Relaxed structures: amorphous Fe82B12Co6

A learned potential made each cell by melting and quenching, and DFT then relaxed it at 0 K.

A cell of the glass, with its volume free (12 B, 6 Co and 82 Fe atoms), relaxed in r2SCAN:
100
Lattice="10.3716 0 0 0 10.3716 0 0 0 10.3716" pbc="T T T"
Fe 8.55 3.186 0.242
Fe 1.45 7.394 0.215
Fe 0.246 5.131 0.301
Fe 3.211 9.486 0.294
B 6.103 3.381 0.42
Fe 5.572 8.273 0.377
Fe 2.721 3.151 0.455
Fe 1.358 0.883 0.585
B 3.555 1.21 0.625
Fe 9.759 9.031 0.595
B 10.113 2.025 0.999
Co 7.978 7.428 1.017
Co 5.171 0.01 1.192
Fe 6.993 1.527 1.247
Fe 3.613 7.14 1.218
Fe 4.479 4.747 1.251
Fe 8.676 5.148 1.699
Fe 9.162 0.475 1.814
Fe 4.86 2.405 1.945
Co 0.694 3.445 1.859
Fe 2.086 5.415 1.875
Fe 10.215 6.987 1.987
Fe 6.011 6.617 2.078
Fe 1.453 9.23 2.074
Fe 7.212 9.245 2.178
Fe 6.673 4.167 2.255
Fe 3.107 0.803 2.545
Fe 8.87 2.72 2.648
Fe 0.821 1.327 3.082
Fe 2.905 3.453 3.099
Fe 3.778 8.717 3.057
B 7.518 0.799 3.226
Fe 9.616 8.864 3.245
Fe 5.543 0.236 3.489
B 4.93 3.893 3.495
Fe 4.057 5.877 3.498
Fe 1.748 7.181 3.482
Fe 10.357 5.042 3.565
Fe 7.984 6.606 3.56
B 8.236 4.403 3.762
Fe 6.817 2.632 4.003
B 2.084 5.172 4.014
Fe 9.184 0.603 4.311
B 2.427 1.818 4.341
Fe 5.524 7.583 4.325
Fe 7.408 9.078 4.506
Fe 4.519 2.098 4.63
Fe 6.332 4.97 4.748
Fe 3.125 10.316 4.808
Fe 9.357 2.864 4.927
Co 9.847 7.109 4.885
Fe 1.339 3.454 5.021
Fe 1.203 8.91 5.057
Fe 3.523 4.482 5.379
Fe 7.097 0.903 5.607
Fe 0.846 0.996 5.574
Fe 3.284 7.584 5.63
Fe 8.764 5.102 5.758
Fe 5.177 9.505 5.765
B 4.986 6.058 5.909
Fe 1.255 5.769 5.955
Fe 7.135 7.17 5.975
Fe 9.328 9.158 5.968
Fe 2.864 1.883 6.491
Fe 5.247 3.584 6.63
Fe 7.731 3.124 6.723
Fe 9.186 1.03 6.935
Fe 0.033 3.405 7.047
B 0.605 9.842 7.06
Fe 5.156 1.067 7.172
Fe 7.176 9.365 7.236
Fe 9.116 6.967 7.279
Fe 2.904 9.731 7.274
Fe 3.487 5.84 7.438
Fe 5.139 7.668 7.357
Fe 1.068 7.794 7.399
Fe 6.516 5.447 7.548
Fe 2.377 3.748 7.869
Fe 0.85 1.239 8.09
B 4.141 2.576 8.057
Fe 7.319 1.082 8.412
Co 0.856 5.623 8.357
Fe 9.315 9.274 8.421
B 8.971 2.579 8.482
Fe 8.864 4.793 8.578
Fe 5.157 9.671 8.799
Fe 6.866 3.317 8.881
Fe 7.215 7.493 8.88
Fe 3.161 7.787 8.894
Fe 2.973 1.256 9.003
Fe 4.651 4.129 9.2
Fe 1.184 9.466 9.244
Fe 0.525 3.099 9.535
Fe 4.974 6.377 9.544
Fe 9.6 7.054 9.632
Fe 9.403 0.927 9.767
Fe 5.207 1.676 9.791
Co 2.673 5.394 9.841
Fe 7.398 9.765 10.126
Fe 6.944 5.341 10.309

A cell of the glass, with its volume free (12 B, 6 Co and 82 Fe atoms), relaxed in r2SCAN:
100
Lattice="10.3785 0 0 0 10.3785 0 0 0 10.3785" pbc="T T T"
B 1.447 3.195 0.144
Fe 0.407 9.945 0.285
Fe 9.944 1.934 0.364
Co 5.944 3.956 0.367
Fe 0.966 7.523 0.367
Fe 8.61 8.294 0.4
Fe 3.674 7.455 0.589
Co 2.328 1.126 0.686
Fe 8.372 4.075 0.851
Fe 7.441 1.79 1.039
Fe 4.877 1.869 1.044
Fe 0.25 4.662 1.31
Fe 4.383 9.737 1.251
Fe 6.716 9.917 1.26
Fe 6.149 7.462 1.47
Co 2.956 3.758 1.761
Fe 4.724 5.376 1.847
B 6.89 5.358 1.761
Fe 8.643 6.45 1.85
Fe 8.956 10.377 1.768
Fe 2.311 8.964 2.103
Fe 1.049 2.612 2.207
Fe 2.054 6.32 2.179
Fe 0.048 8.34 2.525
Fe 0.66 0.364 2.574
Fe 6.55 3.477 2.629
Fe 3.012 1.044 2.874
Fe 9.159 2.3 2.876
B 0.099 6.076 2.868
Co 8.074 8.513 2.905
Fe 5.403 1.022 3.246
Fe 4.151 7.274 3.293
Fe 8.647 4.697 3.437
Fe 5.906 8.996 3.424
Fe 4.467 3.156 3.61
Fe 6.722 6.534 3.602
Fe 7.618 0.495 3.724
B 2.439 2.986 3.756
Fe 3.075 5.156 3.919
Fe 0.782 4.427 3.986
Fe 9.316 6.876 4.338
Fe 3.799 9.423 4.298
Fe 1.467 7.338 4.428
Fe 0.905 1.799 4.556
B 9.63 3.225 4.644
Fe 9.615 9.714 4.619
Fe 1.592 9.783 4.657
Fe 7.38 3.003 4.828
Fe 5.392 5.034 4.998
Fe 3.268 1.301 5.163
Fe 7.59 8.457 5.356
Fe 5.761 0.151 5.479
Fe 5.36 7.835 5.615
Fe 2.921 3.642 5.7
B 7.789 0.081 5.769
Fe 9.211 1.577 5.771
Fe 7.58 6.008 5.784
Co 3.562 6.469 5.888
Fe 5.221 2.547 5.973
Fe 9.479 4.604 6.118
Fe 1.399 5.517 6.146
B 0.389 8.911 6.216
Fe 9.797 7.188 6.576
Fe 0.684 2.872 6.753
Fe 1.277 0.297 6.94
Fe 3.743 9.818 6.868
Fe 6.88 3.964 6.952
Fe 2.002 8.022 7.069
Fe 9.04 9.74 7.103
Fe 7.282 1.478 7.254
B 8.864 3.129 7.425
Fe 4.42 4.628 7.374
B 5.223 0.917 7.483
Fe 3.291 2.036 7.474
Fe 6.361 9.424 7.535
Fe 6.125 6.507 7.637
B 2.834 6.094 7.861
Fe 9.685 1.389 8.249
Fe 2.155 4.107 8.229
Fe 8.385 5.231 8.192
Fe 4.201 7.836 8.207
Fe 0.671 6.127 8.322
Fe 8.13 7.737 8.324
Fe 5.409 2.69 8.617
Fe 0.067 8.638 8.658
B 6.262 4.631 8.785
Fe 1.507 1.641 9.007
Fe 10.243 3.804 9.106
Fe 3.972 0.566 9.232
Fe 7.793 2.894 9.215
B 2.392 7.161 9.175
Co 6.222 0.658 9.519
Fe 4.442 5.697 9.509
Fe 2.459 9.231 9.54
Fe 8.383 10.283 9.517
Fe 6.048 8.436 9.687
Fe 3.495 3.125 9.904
Fe 9.541 6.149 10.041
Fe 7.054 6.092 10.09
Fe 2.142 5.311 10.32

A cell of the glass, with its volume free (12 B, 6 Co and 82 Fe atoms), relaxed in r2SCAN:
100
Lattice="10.3546 0 0 0 10.3546 0 0 0 10.3546" pbc="T T T"
Fe 6.533 7.441 0.113
Fe 10.054 0.829 0.237
Fe 4.508 0.801 0.337
Fe 0.071 6.58 0.31
Fe 8.499 9.009 0.317
Fe 8.418 5.345 0.363
Fe 0.007 3.739 0.498
Fe 8.253 2.566 0.575
Co 2.068 5.138 0.65
Fe 7.121 0.479 0.839
B 5.577 9.334 0.834
Fe 3.992 3.953 1.024
Co 0.447 8.809 1.27
Fe 5.89 2.598 1.456
Fe 3.277 9.495 1.719
B 1.776 3.259 1.759
Co 6.229 5.642 1.836
Fe 1.402 0.86 1.948
Fe 4.904 7.737 2.017
B 4.186 5.72 2.069
Fe 8.785 6.954 2.148
Fe 3.568 2.047 2.246
Fe 2.485 7.013 2.201
Fe 7.144 8.69 2.3
Fe 9.873 2.369 2.419
Fe 9.229 10.248 2.511
Fe 8.078 4.37 2.62
Fe 0.49 4.973 2.609
Fe 5.431 0.043 2.673
B 0.391 7.123 2.841
Fe 7.376 1.938 3.052
Fe 2.891 4.52 3.194
Fe 1.37 8.944 3.3
B 5.208 1.915 3.535
Co 5.38 4.072 3.646
Fe 1.541 2.527 3.748
B 5.753 8.493 3.843
Fe 2.945 0.426 3.867
Fe 7.109 6.613 3.908
Fe 4.602 6.383 4.024
Fe 3.725 8.573 4.161
Fe 9.528 8.406 4.331
Fe 1.8 6.696 4.442
Fe 7.354 9.776 4.425
Fe 0.547 0.447 4.512
Co 9.624 3.437 4.458
Fe 9.64 5.878 4.466
Fe 8.76 1.308 4.759
Fe 3.76 2.658 4.893
Fe 5.049 0.159 5.046
Fe 7.588 4.252 5.116
Fe 6.401 2.102 5.219
Fe 1.382 4.32 5.181
Fe 3.555 4.942 5.715
Fe 1.838 8.954 5.652
B 5.286 3.754 5.874
Fe 6.076 8.171 5.88
Fe 5.943 5.752 6.111
B 8.152 8.781 6.069
Fe 2.625 0.889 6.202
Co 0.611 2.176 6.181
Fe 8.202 6.701 6.166
Fe 3.629 7.265 6.273
Fe 9.445 10.329 6.623
Fe 1.291 6.155 6.702
Fe 6.974 0.191 6.817
Fe 9.964 4.304 6.778
Fe 10.184 8.068 6.761
Fe 8.453 2.353 6.92
Fe 4.813 1.897 7.082
B 7.982 4.894 7.097
Fe 4.44 9.566 7.171
Fe 2.348 3.291 7.491
Fe 6.502 3.567 7.499
Fe 4.614 4.817 7.926
Fe 0.984 0.396 7.993
Fe 2.251 8.632 8.007
Fe 5.211 7.411 8.131
Fe 7.818 8.413 8.112
Fe 9.385 6.209 8.246
Fe 6.989 5.968 8.541
Fe 2.893 6.251 8.476
Fe 3.355 0.779 8.608
Fe 10.339 2.412 8.647
B 0.916 7.002 8.605
Fe 8.507 0.516 8.851
Fe 8.519 3.881 8.872
Fe 0.905 4.782 8.901
Fe 10.231 8.758 9.124
Fe 6.119 9.811 9.148
Fe 6.579 1.891 9.175
Fe 4.467 2.873 9.328
B 3.029 4.363 9.357
B 8.483 7.19 9.715
Fe 4.117 8.69 9.832
Fe 2.057 2.453 10.104
Fe 6.329 4.303 10.128
Fe 1.908 10.13 10.155
Fe 4.432 6.119 10.301
Fe 2.099 7.661 10.29

A cell of the glass, with its volume free (12 B, 6 Co and 82 Fe atoms), relaxed in r2SCAN:
100
Lattice="10.3556 0 0 0 10.3556 0 0 0 10.3556" pbc="T T T"
B 4.542 3.641 0.15
Fe 5.21 5.659 0.43
Fe 8.843 3.63 0.739
Co 6.678 7.813 0.706
Fe 9.527 1.328 0.849
Fe 2.93 2.465 0.768
Fe 7.947 5.805 0.892
Fe 4.172 7.705 1.13
Fe 9.4 8.274 1.129
Fe 5.314 1.718 1.23
Fe 2.435 5.018 1.213
B 7.479 2.07 1.336
Fe 1.663 7.336 1.391
Fe 7.579 10.226 1.377
Co 0.969 9.557 1.557
Fe 3.291 0.094 1.662
Fe 0.41 3.788 2.1
Fe 4.571 3.977 2.23
Fe 9.994 6.058 2.241
Fe 5.551 9.338 2.227
Fe 1.13 1.469 2.316
Fe 6.854 3.754 2.457
Fe 6.254 6.419 2.553
B 3.56 1.858 2.707
Fe 3.818 6.196 2.903
Fe 8.911 2.388 2.974
Fe 8.26 7.729 3.113
Fe 9.405 10.117 3.05
Fe 2.87 8.723 3.24
Fe 6.764 1.349 3.289
Fe 2.458 3.558 3.285
Fe 0.395 8.098 3.574
Fe 8.377 5.037 3.708
Fe 1.564 5.902 3.664
Fe 4.594 0.276 4.05
B 0.106 1.497 4.136
Fe 5.136 7.891 4.124
Fe 6.97 9.516 4.197
Fe 4.793 2.694 4.252
Fe 2.337 1.359 4.398
Fe 0.156 3.566 4.495
Fe 5.81 5.111 4.458
Fe 8.653 0.905 5.047
Fe 7.457 3.236 5.013
Fe 3.462 4.913 4.953
Fe 0.647 10.086 4.989
Fe 9.987 6.191 5.097
Fe 7.19 7.087 5.17
Fe 3.199 7.266 5.193
Fe 9.021 8.807 5.59
Fe 2.895 9.536 5.657
Fe 6.412 1.292 5.858
B 1.653 6.295 5.907
Fe 2.452 3.05 6.009
B 1.122 4.687 6.043
B 7.19 9.799 6.177
Fe 0.246 1.787 6.297
Fe 5.143 9.104 6.251
Fe 4.138 1.393 6.413
Fe 5.185 3.7 6.399
Fe 0.747 8.078 6.422
B 2.111 0.889 6.494
B 8.522 2.167 6.641
Fe 9.386 4.071 6.576
Fe 7.177 5.164 6.668
Fe 5.124 6.513 6.676
Fe 8.959 6.668 7.134
Fe 3.031 5.274 7.251
Fe 7.168 8.139 7.378
Fe 8.457 0.274 7.511
Fe 2.864 7.838 7.568
B 3.657 3.249 7.675
Fe 0.793 10.097 7.691
Fe 0.763 6.065 7.825
B 9.411 8.665 7.848
Co 6.029 0.174 7.945
Fe 7.165 3.007 7.914
Co 0.946 3.796 7.969
Fe 3.533 10.183 8.095
Fe 2.24 1.874 8.336
Fe 9.619 2.054 8.63
Fe 5.048 4.67 8.573
Fe 5.037 7.906 8.841
Co 8.903 4.618 8.903
Fe 6.897 6.127 8.944
Fe 4.816 2.089 9.017
Fe 0.816 8.124 9.316
Fe 2.848 4.109 9.394
Fe 8.953 7.215 9.398
Co 7.43 9.13 9.415
Fe 2.875 6.534 9.594
Fe 9.545 9.926 9.649
Fe 7.374 1.323 9.726
B 3.478 0.785 10.012
Fe 2.879 9.019 10.01
Fe 1.343 0.632 10.112
Fe 0.774 3.105 10.232
Fe 5.278 9.975 10.217
Fe 6.597 3.654 10.306
Fe 0.336 5.641 10.257
